Relaxed surfaces of CaSi2S5 (C2/m)

Miller indices refer to the conventional cell with roughly a = 13.6 Å, b = 7.8 Å, c = 16.1 Å, beta = 112.8°. A slab's termination, or an adsorbate's site, needn't be the most stable one. Unless it was free, the lattice is the bulk crystal's, which may come from another functional.

A (100) slab (8 Ca, 40 S and 16 Si atoms), relaxed in r2SCAN with the first 30 atoms held:
64
Lattice="7.753 0 0 0 15.4823 0 0 0 30.3235" pbc="T T F"
Ca 0 5.339 12.236
Ca 3.877 5.339 12.236
S 1.629 13.08 12.236
S 6.124 13.08 12.236
S 1.622 0.989 12.877
S 6.131 0.989 12.877
Si 0 9.521 12.98
Si 0 12.837 13.583
S 0 7.641 13.921
S 1.805 4.389 14.068
S 5.948 4.389 14.068
Si 0 0.665 14.217
S 3.877 8.175 14.389
S 0 10.945 14.586
Si 0 3.968 15.214
S 0 14.234 15.211
S 3.877 11.397 15.416
Ca 1.938 6.674 15.675
Ca 5.815 6.674 15.675
S 0 1.951 15.935
Si 3.877 9.379 16.137
S 3.877 14.596 16.14
S 3.877 2.402 16.764
S 0 5.173 16.962
Si 3.877 12.683 17.133
S 2.072 8.959 17.283
S 5.681 8.959 17.283
S 3.877 5.707 17.43
Si 3.877 0.511 17.768
Si 3.877 3.827 18.371
S 0 5.51 7.569
S 0 8.804 8.496
Ca 1.909 4.091 9.007
Ca 5.844 4.091 9.007
Si 0 6.802 9.257
S 0 11.946 9.258
S 0 15.213 9.888
Si 0 10.031 10.25
S 1.77 6.408 10.396
S 5.983 6.408 10.396
S 0 2.992 10.517
S 3.877 3.321 10.472
Si 0 13.316 10.896
Si 0 1.132 11.516
S 1.619 9.707 11.589
S 6.134 9.707 11.589
S 2.278 12.353 18.506
S 5.475 12.353 18.506
Ca 0 7.367 18.871
S 2.246 0.304 19.112
S 5.507 0.304 19.112
Ca 3.877 8.771 19.345
S 2.256 3.667 19.767
S 5.497 3.667 19.767
Si 3.877 12.208 19.976
Si 3.877 0.068 20.464
S 2.104 7.213 20.894
S 5.649 7.213 20.894
Si 3.877 3.306 21.1
S 3.877 10.601 21.224
Si 3.877 6.325 21.336
S 3.877 13.745 21.506
S 3.877 1.465 22.118
S 3.877 4.741 22.711
